Relaxed structures from a DFT study of the Σ65 (740)[001] symmetric tilt grain boundary in fcc Al

They can include metastable forms and reference structures, such as a clean host or a free molecule. Learned potentials proposed many of the starting structures, and made any amorphous part.

One form of the boundary (Al222), relaxed in r2SCAN:
222
Lattice="7.9893 0 0 -1.9973 16.103 0 0 0 28.4753" pbc="T T T"
Al -0.999 8.051 0.193
Al 2.996 8.051 0.193
Al 0.992 3.563 0.49
Al 5.001 3.562 0.489
Al 1 15.245 0.677
Al 4.993 15.243 0.676
Al -0.999 10.807 0.864
Al 2.995 10.8 0.89
Al 0.994 6.299 1.234
Al 4.998 6.299 1.233
Al 2.995 1.838 1.498
Al 6.991 1.834 1.486
Al -0.998 13.521 1.669
Al 2.996 13.519 1.662
Al 1.001 9.04 1.878
Al 4.992 9.039 1.878
Al 2.996 4.569 2.174
Al 6.991 4.556 2.264
Al 1 0.123 2.479
Al 4.991 0.123 2.479
Al 0.998 11.79 2.631
Al 4.993 11.79 2.633
Al 2.997 7.266 2.941
Al 6.99 7.282 2.929
Al 0.972 2.829 3.229
Al 5.02 2.829 3.228
Al 0.997 14.52 3.405
Al 4.994 14.522 3.401
Al -1.001 10.064 3.524
Al 2.994 10.058 3.537
Al 0.989 5.544 4.014
Al 5 5.545 4.013
Al 2.995 1.084 4.277
Al 6.99 1.094 4.266
Al -1 12.767 4.405
Al 2.996 12.774 4.397
Al 1.004 8.247 4.573
Al 4.987 8.251 4.573
Al 2.996 3.815 4.791
Al 6.988 3.854 5.099
Al -0.998 15.509 5.288
Al 2.993 15.51 5.287
Al 1.006 11.052 5.364
Al 4.983 11.052 5.364
Al 6.988 6.53 5.751
Al 2.995 6.336 5.866
Al 0.951 2.09 5.97
Al 5.039 2.091 5.97
Al 0.999 13.734 6.033
Al 4.99 13.743 6.032
Al -0.999 9.326 6.058
Al 2.993 9.274 6.058
Al 2.995 0.299 7.312
Al 6.988 0.292 7.312
Al 2.995 3.351 7.312
Al 0.637 4.787 7.312
Al 5.353 4.785 7.312
Al 1.003 7.695 7.312
Al 4.985 7.697 7.312
Al 2.996 11.925 7.312
Al -1.004 11.954 7.312
Al -0.999 9.326 8.565
Al 2.993 9.274 8.566
Al 0.999 13.734 8.591
Al 4.99 13.743 8.591
Al 0.951 2.09 8.654
Al 5.039 2.091 8.654
Al 2.995 6.336 8.758
Al 6.988 6.53 8.873
Al 1.006 11.052 9.26
Al 4.983 11.052 9.26
Al -0.998 15.509 9.336
Al 2.993 15.51 9.337
Al 6.988 3.854 9.525
Al 2.996 3.815 9.833
Al 1.004 8.247 10.051
Al 4.987 8.251 10.05
Al -1 12.767 10.219
Al 2.996 12.774 10.227
Al 2.995 1.084 10.347
Al 6.99 1.094 10.358
Al 0.989 5.544 10.61
Al 5 5.545 10.611
Al -1.001 10.064 11.1
Al 2.994 10.058 11.087
Al 0.997 14.52 11.219
Al 4.994 14.522 11.223
Al 0.972 2.829 11.395
Al 5.02 2.829 11.396
Al 2.997 7.266 11.683
Al 6.99 7.282 11.695
Al 0.998 11.79 11.993
Al 4.993 11.79 11.991
Al 1 0.123 12.145
Al 4.991 0.123 12.145
Al 2.996 4.569 12.45
Al 6.991 4.556 12.36
Al 1.001 9.04 12.746
Al 4.992 9.039 12.746
Al -0.998 13.521 12.955
Al 2.996 13.519 12.962
Al 2.995 1.838 13.126
Al 6.991 1.834 13.138
Al 0.994 6.299 13.39
Al 4.998 6.299 13.391
Al 2.995 10.8 13.734
Al -0.999 10.807 13.759
Al 1 15.245 13.947
Al 4.993 15.243 13.948
Al 0.992 3.563 14.134
Al 5.001 3.562 14.135
Al -0.999 8.051 14.431
Al 2.996 8.051 14.431
Al 0.991 12.541 14.727
Al 5 12.54 14.728
Al 0.999 0.86 14.913
Al 4.992 0.858 14.915
Al 2.997 5.303 15.128
Al 6.991 5.296 15.102
Al 0.994 9.804 15.471
Al 4.998 9.804 15.471
Al -0.999 14.269 15.724
Al 2.997 14.264 15.735
Al 2.996 2.584 15.9
Al 6.99 2.582 15.907
Al 1 7.064 16.116
Al 4.991 7.063 16.116
Al 2.996 11.534 16.412
Al -0.999 11.547 16.502
Al 1.001 15.98 16.716
Al 4.992 15.98 16.717
Al 0.999 4.313 16.871
Al 4.993 4.313 16.869
Al -0.998 8.821 17.166
Al 2.995 8.837 17.178
Al 0.972 13.274 17.465
Al 5.02 13.274 17.466
Al 0.998 1.581 17.639
Al 4.995 1.583 17.642
Al 2.998 6.045 17.774
Al 6.993 6.039 17.761
Al 0.992 10.558 18.25
Al 5.003 10.559 18.252
Al -0.998 15.009 18.503
Al 2.997 15.018 18.514
Al 2.996 3.329 18.635
Al 6.992 3.336 18.643
Al 1.005 7.852 18.811
Al 4.988 7.856 18.811
Al 2.996 12.288 19.029
Al -0.996 12.249 19.336
Al 2.999 0.593 19.524
Al 6.99 0.594 19.525
Al 1.009 5.051 19.602
Al 4.986 5.051 19.601
Al -0.996 9.573 19.989
Al 2.997 9.767 20.104
Al 0.953 14.012 20.207
Al 5.041 14.013 20.207
Al 1.002 2.36 20.27
Al 4.993 2.368 20.271
Al 2.999 6.829 20.296
Al 6.991 6.777 20.296
Al 6.996 4.149 21.55
Al 2.996 4.178 21.55
Al 1.007 8.406 21.55
Al 4.989 8.408 21.55
Al 0.639 11.318 21.55
Al 5.355 11.316 21.55
Al 2.997 12.752 21.55
Al -0.996 15.811 21.55
Al 2.997 15.804 21.55
Al 1.002 2.36 22.829
Al 4.993 2.368 22.829
Al 2.999 6.829 22.803
Al 6.991 6.777 22.803
Al 0.953 14.012 22.892
Al 5.041 14.013 22.892
Al 2.997 9.767 22.996
Al -0.996 9.573 23.111
Al 1.009 5.051 23.497
Al 4.986 5.051 23.498
Al 2.999 0.593 23.575
Al 6.99 0.594 23.574
Al -0.996 12.249 23.763
Al 2.996 12.288 24.071
Al 1.005 7.852 24.288
Al 4.988 7.856 24.289
Al 2.996 3.329 24.464
Al 6.992 3.336 24.456
Al -0.998 15.009 24.596
Al 2.997 15.018 24.585
Al 0.992 10.558 24.849
Al 5.003 10.559 24.848
Al 2.998 6.045 25.325
Al 6.993 6.039 25.338
Al 0.998 1.581 25.46
Al 4.995 1.583 25.457
Al 0.972 13.274 25.634
Al 5.02 13.274 25.633
Al -0.998 8.821 25.933
Al 2.995 8.837 25.921
Al 0.999 4.313 26.229
Al 4.993 4.313 26.231
Al 1.001 15.98 26.383
Al 4.992 15.98 26.383
Al -0.999 11.547 26.597
Al 2.996 11.534 26.688
Al 1 7.064 26.984
Al 4.991 7.063 26.983
Al 2.996 2.584 27.199
Al 6.99 2.582 27.192
Al -0.999 14.269 27.376
Al 2.997 14.264 27.364
Al 0.994 9.804 27.629
Al 4.998 9.804 27.628
Al 2.997 5.303 27.971
Al 6.991 5.296 27.997
Al 0.999 0.86 28.186
Al 4.992 0.858 28.184
Al 0.991 12.541 28.372
Al 5 12.54 28.371

The cleaved cell (Al108), relaxed in r2SCAN with forces of up to 0.11 eV/Å left:
108
Lattice="3.9947 0 0 -1.9973 16.103 0 0 0 40.7029" pbc="T T F"
Al -0.998 13.567 6.987
Al 2.997 1.954 7.208
Al 1 6.451 7.457
Al -0.998 10.932 7.722
Al 1 15.34 7.729
Al 1 3.734 7.978
Al -0.998 8.205 8.218
Al 1 12.612 8.655
Al 1 0.955 8.825
Al 2.997 5.44 9.062
Al 1 9.895 9.32
Al -0.998 14.361 9.6
Al 2.997 2.725 9.806
Al 1 7.194 10.064
Al -0.998 11.604 10.397
Al 1 16.047 10.546
Al 1 4.423 10.782
Al -0.998 8.885 11.063
Al 1 13.325 11.345
Al 1 1.682 11.535
Al 2.997 6.157 11.786
Al 1 10.609 12.107
Al -0.998 15.058 12.327
Al 2.997 3.436 12.528
Al 1 7.909 12.817
Al -0.998 12.346 13.117
Al 2.997 0.685 13.274
Al 1 5.172 13.538
Al -0.998 9.641 13.865
Al 1 14.086 14.102
Al 1 2.458 14.24
Al 2.997 6.928 14.528
Al 1 11.383 14.876
Al -0.998 15.824 15.04
Al 2.997 4.213 15.253
Al 1 8.68 15.596
Al -0.998 13.107 15.832
Al 2.997 1.456 15.923
Al 1 5.954 16.301
Al -0.998 10.434 16.674
Al 1 14.858 16.842
Al 1 3.223 16.939
Al 2.997 7.664 17.26
Al 1 12.149 17.71
Al 1 0.488 17.777
Al 2.997 4.965 18.015
Al 1 9.499 18.353
Al 2.997 2.214 18.485
Al -0.998 13.919 18.461
Al 1 6.594 19.119
Al 1 3.897 19.683
Al -0.998 11.363 19.736
Al 1 15.795 19.746
Al -0.998 8.355 19.813
Al 2.997 2.511 21
Al -0.998 14.102 21.024
Al 2.997 5.467 21.084
Al 1 9.697 21.153
Al 1 0.725 21.661
Al 1 12.358 21.777
Al 2.997 7.952 22.345
Al 1 3.579 22.464
Al 1 15.119 22.647
Al -0.998 10.701 22.857
Al 1 6.218 23.101
Al 2.997 1.728 23.513
Al -0.998 13.368 23.65
Al 1 8.951 23.916
Al 2.997 4.498 24.126
Al 1 0.007 24.409
Al 1 11.667 24.611
Al 2.997 7.188 24.952
Al 1 2.738 25.186
Al 1 14.372 25.399
Al -0.998 9.937 25.632
Al 1 5.452 25.9
Al 2.997 0.979 26.201
Al -0.998 12.638 26.393
Al 1 8.186 26.634
Al 2.997 3.702 26.901
Al -0.998 15.34 27.152
Al 1 10.891 27.372
Al 2.997 6.427 27.632
Al 1 1.969 27.931
Al 1 13.613 28.144
Al -0.998 9.165 28.365
Al 1 4.682 28.642
Al 2.997 0.224 28.937
Al -0.998 11.876 29.138
Al 1 7.418 29.378
Al 2.997 2.952 29.689
Al -0.998 14.601 29.914
Al 1 10.144 30.132
Al 2.997 5.686 30.338
Al 1 1.263 30.675
Al 1 12.911 30.878
Al -0.998 8.459 31.099
Al 1 3.976 31.419
Al 1 15.618 31.658
Al -0.998 11.155 31.856
Al 1 6.702 32.063
Al 2.997 2.28 32.526
Al -0.998 13.914 32.73
Al 2.997 5.027 33.015
Al 1 9.444 32.961
Al 1 0.519 33.282
Al 1 12.147 33.484
Al 2.997 7.674 33.716

The cleaved cell (Al108), relaxed in r2SCAN with forces of up to 0.11 eV/Å left:
108
Lattice="3.9947 0 0 -1.9973 16.103 0 0 0 40.7029" pbc="T T F"
Al 2.997 4.585 6.742
Al -0.998 13.517 7.215
Al 2.997 1.93 7.44
Al 1 6.33 7.548
Al 1 15.287 7.949
Al -0.998 10.882 7.965
Al 1 3.624 8.398
Al -0.998 8.149 8.457
Al 1 12.564 8.896
Al 1 0.898 9.05
Al 2.997 5.401 9.357
Al 1 9.844 9.56
Al -0.998 14.317 9.83
Al 2.997 2.645 10.106
Al 1 7.142 10.258
Al -0.998 11.562 10.642
Al 1 16.004 10.783
Al 1 4.388 11.077
Al -0.998 8.839 11.302
Al 1 13.287 11.583
Al 1 1.648 11.799
Al 2.997 6.137 12.048
Al 1 10.572 12.353
Al -0.998 15.029 12.57
Al 2.997 3.41 12.805
Al 1 7.878 13.066
Al -0.998 12.315 13.369
Al 2.997 0.658 13.524
Al 1 5.166 13.812
Al -0.998 9.616 14.102
Al 1 14.063 14.338
Al 1 2.446 14.505
Al 2.997 6.913 14.794
Al 1 11.36 15.127
Al -0.998 15.803 15.291
Al 2.997 4.202 15.512
Al 1 8.665 15.86
Al -0.998 13.085 16.092
Al 2.997 1.441 16.18
Al 1 5.942 16.556
Al -0.998 10.419 16.936
Al 1 14.848 17.087
Al 1 3.219 17.196
Al 2.997 7.657 17.522
Al 1 0.477 18.034
Al 1 12.136 17.956
Al 2.997 4.958 18.272
Al 1 9.488 18.628
Al 2.997 2.212 18.745
Al -0.998 13.902 18.719
Al 1 6.598 19.375
Al 1 3.917 19.942
Al -0.998 11.359 20.015
Al 1 15.809 20.002
Al -0.998 8.35 20.091
Al 2.997 2.549 21.258
Al -0.998 14.131 21.281
Al 2.997 5.503 21.356
Al 1 9.705 21.432
Al 1 0.759 21.906
Al 1 12.372 22.029
Al 2.997 7.973 22.63
Al 1 3.612 22.722
Al 1 15.15 22.892
Al -0.998 10.721 23.117
Al 1 6.248 23.378
Al 2.997 1.77 23.757
Al -0.998 13.395 23.906
Al 1 8.969 24.201
Al 2.997 4.535 24.392
Al 1 0.04 24.655
Al 1 11.69 24.875
Al 2.997 7.209 25.248
Al 1 2.778 25.445
Al 1 14.402 25.63
Al -0.998 9.955 25.906
Al 1 5.476 26.204
Al 2.997 1.022 26.429
Al -0.998 12.667 26.637
Al 1 8.201 26.941
Al 2.997 3.753 27.177
Al -0.998 15.377 27.381
Al 1 10.922 27.646
Al 2.997 6.447 27.958
Al 1 2.021 28.173
Al 1 13.656 28.372
Al -0.998 9.191 28.657
Al 1 4.72 28.957
Al 2.997 0.272 29.141
Al -0.998 11.919 29.372
Al 1 7.442 29.69
Al 2.997 3.017 29.955
Al -0.998 14.66 30.132
Al 1 10.209 30.377
Al 2.997 5.71 30.745
Al 1 1.291 30.867
Al 1 12.967 31.086
Al -0.998 8.497 31.368
Al 1 4.013 31.753
Al 1 15.658 31.859
Al -0.998 11.23 32.083
Al 1 6.697 32.453
Al 2.997 2.253 32.673
Al -0.998 13.971 32.949
Al 1 9.548 33.164
Al 1 0.557 33.5
Al 1 12.236 33.704
Al 2.997 7.807 33.961
